Relaxed structures: WSi2 on Ga2AsSb(110)

The contact is strained to fit the semiconductor's face, in one or more orientations, and the learned potential PET-MAD chose the terminations. DFT then relaxed each cell, with the semiconductor's middle held.

A periodic cell with two interfaces (As22Ga49Sb24Si68W35), relaxed in r2SCAN:
198
Lattice="-8.3514 0 0 -4.1757 -11.8105 0 -4.9618 -4.6362 39.3903" pbc="T T T"
Ga -12.527 -11.913 1.044
Ga -8.351 -11.913 1.044
Sb -10.439 -10.334 1.044
Sb -6.264 -10.334 1.044
Ga -8.351 -6.008 1.044
Ga -4.176 -6.008 1.044
Sb -6.264 -4.429 1.044
Sb -2.088 -4.429 1.044
Ga -10.439 -8.755 3.132
Ga -6.264 -8.755 3.132
As -8.351 -7.381 3.132
As -4.176 -7.381 3.132
Ga -6.264 -2.85 3.132
Ga -2.088 -2.85 3.132
As -8.351 -1.476 3.132
As -4.176 -1.476 3.132
Ga -12.527 -11.913 5.22
Ga -8.351 -11.913 5.22
Sb -10.439 -10.334 5.22
Sb -6.264 -10.334 5.22
Ga -8.351 -6.008 5.22
Ga -4.176 -6.008 5.22
Sb -6.264 -4.429 5.22
Sb -2.088 -4.429 5.22
As -4.092 -7.46 7.192
As -8.294 -1.562 7.234
As -4.065 -1.517 7.204
Ga -10.347 -8.792 7.342
As -8.275 -7.369 7.322
Ga -6.151 -2.825 7.283
Ga -6.178 -8.775 7.359
Ga -2.037 -2.939 7.382
Ga -8.242 -11.882 9.183
Ga -4.057 -6.14 9.226
Ga -8.319 -5.743 9.23
Sb -6.082 -4.391 9.344
Ga -12.485 -12.186 9.384
Sb -10.382 -10.383 9.471
Sb -6.114 -10.35 9.513
Sb -10.477 -4.363 9.608
Ga -4.007 -7.531 11.255
As -3.962 -1.44 11.283
Ga -8.884 -9.231 11.367
As -8.148 -6.892 11.354
Ga -4.498 -3.804 11.406
Ga -8.39 -1.593 11.615
Ga -4.525 -9.943 11.667
Si -6.511 -13.192 12.899
Si -10.703 -8.082 12.883
Si -6.452 -6.513 12.853
Si -10.699 -4.756 12.926
Si -10.786 -11.468 13.033
Si -6.676 -9.855 12.98
Si -6.624 -3.08 13.033
W -9.085 -13.189 13.794
W -13.199 -11.527 13.838
W -4.879 -8.185 13.834
W -4.838 -4.773 13.816
W -9.016 -3.063 13.846
W -9.054 -9.836 13.907
W -9.038 -6.462 13.859
Si -7.27 -4.834 14.716
Si -3.102 -3.073 14.733
Si -11.449 -13.203 14.827
Si -7.283 -11.544 14.752
Si -11.446 -9.79 14.782
Si -7.269 -8.126 14.76
Si -11.442 -6.481 14.753
Si -13.828 -13.229 15.744
Si -9.659 -11.535 15.745
Si -5.479 -9.851 15.741
Si -9.65 -8.141 15.747
Si -5.467 -6.479 15.734
Si -9.658 -4.788 15.729
Si -5.473 -3.114 15.719
W -7.884 -13.232 16.718
W -7.877 -9.854 16.747
W -7.878 -6.469 16.745
W -3.708 -4.785 16.737
W -7.879 -3.106 16.735
W -12.062 -11.541 16.752
W -12.053 -8.156 16.753
Si -10.282 -13.232 17.72
Si -6.11 -11.542 17.712
Si -10.281 -9.847 17.717
Si -6.104 -8.155 17.715
Si -10.282 -6.474 17.716
Si -6.109 -4.791 17.704
Si -10.283 -3.109 17.709
Si -12.642 -13.235 18.676
Si -8.465 -11.543 18.675
Si -12.641 -9.851 18.682
Si -8.464 -8.161 18.677
Si -4.291 -6.47 18.679
Si -8.464 -4.794 18.683
Si -4.292 -3.111 18.674
W -6.69 -13.235 19.661
W -10.859 -11.547 19.668
W -6.687 -9.854 19.663
W -10.861 -8.161 19.671
W -6.685 -6.474 19.677
W -10.86 -4.79 19.678
W -6.686 -3.11 19.673
Si -9.085 -13.236 20.656
Si -13.257 -11.546 20.652
Si -9.082 -9.856 20.655
Si -4.907 -8.161 20.654
Si -9.082 -6.475 20.668
Si -4.908 -4.794 20.67
Si -9.084 -3.115 20.655
Si -11.443 -13.236 21.629
Si -7.273 -11.548 21.616
Si -11.443 -9.856 21.62
Si -7.266 -8.168 21.623
Si -11.445 -6.48 21.635
Si -7.272 -4.79 21.64
Si -3.095 -3.109 21.629
W -13.848 -13.255 22.582
W -9.676 -11.55 22.59
W -5.497 -9.849 22.569
W -9.674 -8.175 22.584
W -5.491 -6.476 22.612
W -9.67 -4.789 22.626
W -5.494 -3.106 22.607
Si -7.91 -13.255 23.607
Si -12.063 -11.537 23.585
Si -7.903 -9.843 23.599
Si -12.069 -8.178 23.61
Si -7.895 -6.503 23.608
Si -3.737 -4.768 23.626
Si -7.889 -3.092 23.632
Si -14.452 -11.551 24.476
Si -10.254 -6.55 24.543
Si -10.271 -13.213 24.609
Si -10.278 -9.889 24.575
Si -6.104 -8.224 24.591
Si -6.107 -4.747 24.567
Si -10.273 -3.067 24.606
W -12.699 -13.162 25.454
W -8.462 -11.551 25.461
W -12.692 -9.901 25.453
W -8.505 -8.192 25.497
W -12.737 -6.46 25.5
W -8.523 -4.81 25.518
W -4.319 -3.119 25.595
Si -10.927 -4.915 26.238
Si -6.822 -6.492 26.267
Si -15.074 -13.117 26.409
Si -6.693 -9.978 26.387
Si -10.944 -11.516 26.452
Sb -11.098 -8.164 26.972
Sb -11.14 -14.757 27.152
Ga -13.168 -11.449 27.585
Ga -4.921 -5.085 27.706
Ga -9.012 -11.195 28
Ga -9.135 -4.661 28.072
Sb -7.861 -8.788 28.221
Sb -15.551 -14.945 28.283
Ga -11.154 -7.505 29.671
Ga -11.276 -13.673 29.792
As -13.226 -12.059 29.968
As -4.888 -6.057 30.004
Ga -6.991 -7.293 30.12
As -9.127 -6.015 30.102
As -9.248 -12.173 30.178
Ga -15.392 -13.226 30.253
Sb -11.216 -8.972 31.941
Sb -11.22 -15.008 32.058
Ga -13.245 -10.615 32.074
Ga -9.189 -10.609 32.116
Sb -7.037 -9.079 32.059
Ga -4.941 -4.735 32.109
Sb -15.386 -14.982 32.156
Ga -9.141 -4.71 32.172
Ga -15.401 -13.392 34.171
Ga -11.225 -13.392 34.171
As -13.313 -12.018 34.171
As -9.137 -12.018 34.171
Ga -11.225 -7.486 34.171
Ga -7.05 -7.486 34.171
As -13.313 -6.112 34.171
As -9.137 -6.112 34.171
Sb -15.401 -14.971 36.258
Sb -11.225 -14.971 36.258
Ga -13.313 -10.644 36.258
Ga -9.137 -10.644 36.258
Sb -11.225 -9.065 36.258
Sb -7.05 -9.065 36.258
Ga -9.137 -4.739 36.258
Ga -4.962 -4.739 36.258
Ga -15.401 -13.392 38.346
Ga -11.225 -13.392 38.346
As -13.313 -12.018 38.346
As -9.137 -12.018 38.346
Ga -11.225 -7.486 38.346
Ga -7.05 -7.486 38.346
As -13.313 -6.112 38.346
As -9.137 -6.112 38.346

A periodic cell with two interfaces (As24Ga48Sb25Si63W36), relaxed in r2SCAN:
196
Lattice="8.3514 5.9053 0 -8.3514 5.9053 0 -2.7964 -0.8594 39.9242" pbc="T T T"
Sb -2.088 1.476 1.044
Ga -4.176 5.803 1.044
Ga 0 5.803 1.044
Ga 4.176 5.803 1.044
Sb -6.264 7.381 1.044
Sb -2.088 7.381 1.044
Sb 2.088 7.381 1.044
Ga 0 11.708 1.044
Ga -2.088 3.055 3.132
Ga 2.088 3.055 3.132
As -4.176 4.429 3.132
As 0 4.429 3.132
As 4.176 4.429 3.132
Ga -2.088 8.96 3.132
Ga 2.088 8.96 3.132
As 0 10.334 3.132
Sb -2.088 1.476 5.22
Ga -8.351 5.803 5.22
Ga -4.176 5.803 5.22
Ga 0 5.803 5.22
Ga 4.176 5.803 5.22
Sb -6.264 7.381 5.22
Sb -2.088 7.381 5.22
Sb 2.088 7.381 5.22
Ga -2.071 3.076 7.301
Ga 2.075 3.078 7.286
As -4.166 4.411 7.279
As 4.158 4.417 7.287
As 0.01 4.469 7.349
Ga -2.06 8.989 7.298
As 0.024 10.329 7.274
Ga 2.086 8.906 7.375
Ga -4.061 5.901 9.25
Sb -2.166 1.394 9.307
Ga -8.341 5.873 9.282
Sb -6.224 7.351 9.311
Ga 4.095 5.766 9.376
Sb -2.004 7.474 9.418
Ga -0.018 5.775 9.535
Sb 2.098 7.447 9.601
As -0.184 4.015 11.4
As 4.081 4.28 11.403
As -3.893 4.731 11.398
As 0.088 10.528 11.402
Ga -2.357 2.688 11.548
Ga 2.024 2.807 11.506
Ga -1.996 9.068 11.502
Ga 2.302 9.346 11.507
Sb 1.054 6.676 13.323
Si -2.622 1.491 13.696
Si 1.957 1.97 13.748
Si -8.214 5.374 13.726
Si -3.703 5.856 13.686
Si -5.521 3.257 13.839
Si -0.663 4.098 13.796
Si 3.924 4.689 13.78
Si -1.779 8.585 13.812
W -0.337 1.745 15.026
W 6.176 5.046 15.044
W -5.932 5.647 15.043
W -1.329 6.307 15.032
W -4.069 8.248 15.039
W -3.118 3.698 15.064
W 1.584 4.343 15.077
W 3.425 6.952 15.054
W 0.536 8.953 15.089
Si -2.648 1.398 16.277
Si 1.982 2.051 16.284
Si -5.44 3.356 16.311
Si -0.795 4.027 16.304
Si 3.88 4.656 16.308
Si -8.234 5.338 16.296
Si -3.608 5.988 16.283
Si 1.047 6.64 16.251
Si -1.766 8.628 16.301
Si -0.335 1.73 17.592
Si -3.122 3.694 17.596
Si 1.523 4.36 17.597
Si 6.16 5.016 17.593
Si -5.915 5.658 17.599
Si -1.266 6.317 17.593
Si 3.37 6.967 17.601
Si -4.058 8.276 17.59
Si 0.582 8.932 17.602
W -2.652 1.402 18.879
W 1.981 2.05 18.881
W -5.446 3.363 18.882
W -0.799 4.022 18.875
W 3.844 4.671 18.883
W -8.232 5.337 18.881
W -3.594 5.985 18.879
W 1.05 6.646 18.876
W -1.741 8.614 18.881
Si -0.342 1.721 20.15
Si -3.123 3.695 20.15
Si 6.156 5.004 20.15
Si 3.376 6.972 20.15
Si 1.52 4.347 20.15
Si -5.907 5.666 20.155
Si -1.272 6.321 20.15
Si -4.053 8.284 20.153
Si 0.585 8.946 20.15
Si -2.66 1.399 21.485
Si 1.974 2.054 21.49
Si -5.44 3.362 21.491
Si -0.8 4.024 21.488
Si 3.834 4.683 21.49
Si -8.23 5.336 21.49
Si -3.584 5.988 21.49
Si 1.055 6.645 21.485
Si -1.732 8.613 21.489
W -0.347 1.724 22.741
W 6.149 5.004 22.745
W -5.913 5.66 22.745
W -1.259 6.321 22.744
W 3.375 6.973 22.742
W -3.114 3.69 22.754
W 1.515 4.354 22.753
W -4.052 8.286 22.753
W 0.59 8.944 22.758
Si -2.666 1.393 24.041
Si -5.434 3.384 24.04
Si -0.799 4.026 24.041
Si 3.83 4.667 24.041
Si -8.225 5.336 24.046
Si -3.592 5.994 24.037
Si 1.059 6.651 24.037
Si -6.379 7.951 24.04
Si -1.733 8.616 24.037
Si -0.382 1.75 25.344
Si -2.21 10.903 25.34
Si -3.095 3.698 25.37
Si 1.508 4.362 25.38
Si -5.889 5.656 25.396
Si -1.227 6.322 25.372
Si 3.368 6.976 25.358
Si -4.073 8.296 25.38
Si 0.602 8.936 25.374
W -5.39 3.353 26.541
W -3.523 6.021 26.548
W -6.445 7.923 26.532
W -2.679 1.304 26.595
W -0.793 4.059 26.566
W 3.848 4.72 26.574
W -8.3 5.364 26.586
W 1.068 6.66 26.583
W -1.723 8.601 26.558
Si -2.265 10.71 27.909
Ga -3.089 3.75 28.018
Ga -4.174 8.237 28.01
Ga 0.696 9.086 28.015
Ga 1.554 4.352 28.071
Sb -0.441 1.722 28.201
Sb -5.749 5.665 28.333
Sb 3.344 6.952 28.286
Sb -1.151 6.436 28.373
Ga -4.732 8.343 30.388
As -7.089 3.381 30.545
As -2.881 3.535 30.54
As -2.606 9.798 30.451
As 1.468 3.754 30.551
Ga -4.941 2.159 30.699
Ga -0.639 2.423 30.71
Ga -0.865 8.056 30.68
Sb -4.882 6.629 32.465
Sb -0.652 0.656 32.615
Ga -6.954 4.944 32.557
Ga -2.897 4.946 32.624
Ga 1.387 4.986 32.671
Ga 5.637 4.987 32.656
Sb -0.775 6.439 32.685
Sb 3.499 6.465 32.699
Ga -4.884 2.196 34.705
Ga -0.708 2.196 34.705
As -6.972 3.57 34.705
As -2.796 3.57 34.705
As 1.379 3.57 34.705
Ga -4.884 8.101 34.705
Ga -0.708 8.101 34.705
As -2.796 9.475 34.705
Sb -0.709 0.617 36.792
Ga -6.972 4.943 36.792
Ga -2.796 4.943 36.792
Ga 1.379 4.943 36.792
Sb -4.884 6.522 36.792
Sb -0.708 6.522 36.792
Sb 3.467 6.522 36.792
Ga -2.796 10.848 36.792
Ga -4.884 2.196 38.88
Ga -0.708 2.196 38.88
As -6.972 3.57 38.88
As -2.796 3.57 38.88
As 1.379 3.57 38.88
Ga -4.884 8.101 38.88
Ga -0.708 8.101 38.88
As -2.796 9.475 38.88
